Relaxed structures: Cmce Bi2TeO6(010) on Fd-3m Ca2Ta2O7(100)

2 cells of Bi2TeO6(010) on 1 of Ca2Ta2O7(100), with [10-1] along [011]; the film is strained by −2.9% and −3.1% in the plane and +3.1% along its normal. The learned potential PET-MAD placed the film on the substrate, for up to three pairs of terminations. DFT then relaxed up to 6 Å on each side of the interface, with the rest of the substrate held and the rest of the film rigid, and the same atoms of each slab alone.

The interface (24 Bi, 14 Ca, 121 O, 14 Ta and 12 Te atoms), relaxed in r2SCAN+rVV10:
185
Lattice="7.3624 0 0 0 7.3624 0 0 0 60.48" pbc="T T F"
O 6.198 1.762 7.272
Ca 4.042 1.666 8.593
Ta 7.317 1.799 8.684
O 1.456 0.627 9.218
O 0.443 3.461 9.157
O 3.702 3.273 9.825
O 6.111 5.891 9.771
O 5.98 1.492 9.943
O 3.764 0.005 10.316
Ca 5.628 3.789 10.858
Ta 1.981 0.118 11.046
Ca 1.924 3.752 11.012
Ta 5.646 7.126 10.957
O 0.133 7.338 11.693
O 2.337 5.907 12.101
O 2.256 1.55 12.172
O 0.037 3.694 12.298
O 5.164 5.869 12.344
O 5.15 1.343 12.397
O 3.668 3.697 12.914
Ca 7.352 1.842 13.556
Ta 3.79 1.857 13.556
Ta 3.693 5.524 13.609
Ca 7.355 5.497 13.608
O 3.681 0 14.287
O 0 0 14.882
O 2.261 2.261 14.882
O 5.101 2.261 14.882
O 2.261 5.101 14.882
O 5.101 5.101 14.882
O 0 3.681 15.477
Ca 1.841 0 16.184
Ca 5.522 0 16.184
Ta 1.841 3.681 16.184
Ta 5.522 3.681 16.184
O 3.681 3.681 16.89
O 3.681 0 17.485
O 1.42 2.261 17.485
O 5.943 2.261 17.485
O 1.42 5.101 17.485
O 5.943 5.101 17.485
O 0 0 18.08
Ta 0 1.841 18.787
Ca 3.681 1.841 18.787
Ta 0 5.522 18.787
Ca 3.681 5.522 18.787
O 0 3.681 19.493
O 1.42 1.42 20.088
O 5.943 1.42 20.088
O 3.681 3.681 20.088
O 1.42 5.943 20.088
O 5.943 5.943 20.088
O 3.681 0 20.683
Ca 1.832 3.708 21.366
Ca 5.528 3.724 21.383
Ta 1.835 7.28 21.385
Ta 5.529 7.361 21.394
O 0.002 7.357 22.04
O 2.122 1.49 22.706
O 0.012 3.71 22.651
O 5.149 5.948 22.68
O 2.318 5.957 22.673
O 5.17 1.448 22.79
O 3.711 3.672 23.197
Ta 3.547 1.82 23.82
Ca 7.295 1.878 23.963
Ca 0.02 5.515 24.023
Ta 3.814 5.481 24.071
O 3.698 0.024 24.578
O 0.268 0.062 25.06
O 5.172 4.888 25.233
O 2.354 5.109 25.288
O 2.806 2.394 25.462
O 0.145 3.615 25.874
Ca 1.955 0.048 26.311
Ta 1.866 3.764 26.671
Bi 5.833 4.406 27.251
O 3.683 4.047 27.656
O 1.609 2.151 27.814
O 5.831 2.306 27.825
O 1.329 5.228 27.833
O 3.629 7.204 27.897
Bi 3.944 1.617 29.006
Bi 2.993 5.617 29.211
Bi 0.08 1.921 29.375
O 2.096 0.321 30.207
O 1.583 3.334 30.224
O 5.941 3.707 30.195
O 5.144 7.226 30.165
O 7.296 0.543 31.639
O 3.646 4.188 31.582
O 1.355 5.566 31.588
O 4.912 1.88 31.752
Te 5.437 0.049 32.024
Te 1.796 3.724 32.05
Te 5.48 3.716 32.017
Te 1.77 0.049 32.053
O 5.933 5.581 32.338
O 2.222 1.885 32.476
O 7.317 3.294 32.518
O 3.597 6.922 32.466
O 5.753 0.359 33.868
O 5.1 3.512 33.873
O 2.072 4.04 33.868
O 1.419 7.193 33.873
Bi 7.293 1.836 34.969
Bi 3.672 1.903 34.964
Bi 3.612 5.517 34.969
Bi 7.353 5.584 34.964
O 7.32 0.03 36.242
O 5.48 1.87 36.23
O 3.639 3.711 36.242
O 1.799 5.551 36.23
O 3.635 0.03 36.367
O 1.796 1.879 36.353
O 7.316 3.711 36.367
O 5.478 5.56 36.353
Bi 1.82 0.07 37.628
Bi 1.76 3.679 37.633
Bi 5.501 3.752 37.628
Bi 5.441 7.36 37.633
O 3.377 1.556 38.727
O 0.329 2.074 38.731
O 7.058 5.237 38.727
O 4.01 5.755 38.731
O 6.907 0.035 40.146
O 5.47 2.294 40.101
O 3.226 3.717 40.146
O 1.789 5.976 40.101
Te 7.306 1.879 40.549
Te 3.625 5.56 40.549
Te 3.629 1.881 40.556
Te 7.31 5.562 40.556
O 4.039 0.045 40.945
O 0.358 3.726 40.945
O 1.78 1.449 40.997
O 5.461 5.13 40.997
O 6.94 1.671 42.378
O 3.913 2.2 42.373
O 3.259 5.352 42.378
O 0.232 5.881 42.373
Bi 5.512 0.063 43.469
Bi 1.831 3.744 43.469
Bi 5.452 3.677 43.474
Bi 1.771 7.358 43.474
O 7.321 0.029 44.735
O 5.479 1.871 44.747
O 3.64 3.71 44.735
O 1.798 5.552 44.747
O 3.637 0.038 44.858
O 1.794 1.871 44.872
O 7.318 3.719 44.858
O 5.475 5.552 44.872
Bi 3.601 1.839 46.138
Bi 7.341 1.911 46.133
Bi 7.282 5.52 46.138
Bi 3.66 5.592 46.133
O 2.17 0.233 47.236
O 1.536 3.396 47.232
O 5.851 3.914 47.236
O 5.217 7.077 47.232
O 7.324 0.484 48.561
O 5.015 1.869 48.586
O 3.643 4.165 48.561
O 1.333 5.55 48.586
Te 1.786 0.022 49.075
Te 5.482 0.046 49.073
Te 1.801 3.727 49.073
Te 5.467 3.703 49.075
O 2.232 1.885 49.594
O 7.306 3.28 49.624
O 5.913 5.566 49.594
O 3.625 6.961 49.624
O 5.81 0.596 50.852
O 4.905 3.395 50.855
O 2.128 4.277 50.852
O 1.224 7.076 50.855
Bi 0.035 1.467 52.219
Bi 4.042 1.795 52.211
Bi 3.716 5.148 52.219
Bi 0.361 5.476 52.211
O 5.771 2.303 53.183
O 3.2 3.413 53.182
O 2.09 5.984 53.183
O 6.881 7.095 53.182

The strained slab of Cmce Bi2TeO6(010) alone (24 Bi, 72 O and 12 Te atoms), relaxed in r2SCAN+rVV10:
108
Lattice="7.3624 0 0 0 7.3624 0 0 0 38.4" pbc="T T F"
O 3.752 7.226 6.539
O 5.995 5.297 6.576
O 1.48 1.676 6.691
O 6.205 1.925 7.264
Bi 0.008 3.692 7.302
Bi 0.092 0.292 7.511
Bi 3.409 1.57 7.613
Bi 4.248 5.513 7.616
O 2.23 0.225 8.911
O 5.178 7.052 8.907
O 1.561 3.267 8.96
O 5.951 4.125 8.968
O 7.349 0.475 10.154
O 5.04 1.877 10.316
O 3.694 4.188 10.278
O 1.355 5.569 10.328
Te 5.497 0.043 10.742
Te 1.836 3.733 10.734
Te 1.826 0.038 10.752
Te 5.52 3.726 10.75
O 2.266 1.878 11.165
O 7.342 3.292 11.222
O 5.929 5.589 11.201
O 3.654 6.972 11.196
O 5.785 0.368 12.573
O 5.132 3.521 12.578
O 2.104 4.05 12.573
O 1.451 7.202 12.578
Bi 7.325 1.846 13.673
Bi 3.704 1.913 13.669
Bi 3.644 5.527 13.673
Bi 0.022 5.594 13.669
O 7.352 0.039 14.947
O 5.512 1.879 14.935
O 3.671 3.72 14.947
O 1.831 5.56 14.935
O 3.667 0.04 15.071
O 1.828 1.888 15.058
O 7.348 3.721 15.071
O 5.51 5.569 15.058
Bi 5.473 0.007 16.338
Bi 1.852 0.08 16.333
Bi 1.792 3.689 16.338
Bi 5.533 3.761 16.333
O 3.409 1.565 17.432
O 0.361 2.083 17.435
O 7.09 5.246 17.432
O 4.042 5.764 17.435
O 5.502 2.304 18.805
O 1.821 5.985 18.805
O 6.939 0.045 18.851
O 3.258 3.726 18.851
Te 3.661 1.89 19.261
Te 7.338 1.888 19.254
Te 3.657 5.569 19.254
Te 7.342 5.571 19.261
O 4.071 0.054 19.65
O 1.812 1.458 19.702
O 0.39 3.735 19.65
O 5.493 5.139 19.702
O 6.972 1.68 21.083
O 3.945 2.209 21.078
O 3.291 5.362 21.083
O 0.264 5.89 21.078
Bi 1.803 0.005 22.178
Bi 5.544 0.072 22.174
Bi 5.484 3.686 22.178
Bi 1.863 3.753 22.174
O 7.353 0.038 23.44
O 3.672 3.72 23.44
O 5.511 1.88 23.452
O 1.83 5.561 23.452
O 3.669 0.048 23.563
O 1.826 1.88 23.576
O 7.35 3.729 23.563
O 5.507 5.561 23.576
Bi 3.633 1.848 24.843
Bi 0.011 1.92 24.838
Bi 7.314 5.529 24.843
Bi 3.692 5.602 24.838
O 2.201 0.242 25.94
O 1.568 3.405 25.937
O 5.883 3.924 25.94
O 5.249 7.087 25.937
O 7.356 0.493 27.266
O 5.046 1.878 27.291
O 3.675 4.175 27.266
O 1.365 5.559 27.291
Te 1.818 0.031 27.779
Te 5.514 0.055 27.777
Te 1.833 3.736 27.777
Te 5.499 3.712 27.779
O 2.264 1.894 28.298
O 7.338 3.289 28.328
O 5.945 5.575 28.298
O 3.657 6.971 28.328
O 5.842 0.605 29.557
O 4.938 3.404 29.559
O 2.16 4.286 29.557
O 1.256 7.085 29.559
Bi 0.067 1.476 30.923
Bi 4.074 1.804 30.916
Bi 3.748 5.158 30.923
Bi 0.393 5.486 30.916
O 5.803 2.313 31.888
O 3.232 3.423 31.886
O 2.122 5.994 31.888
O 6.913 7.104 31.886
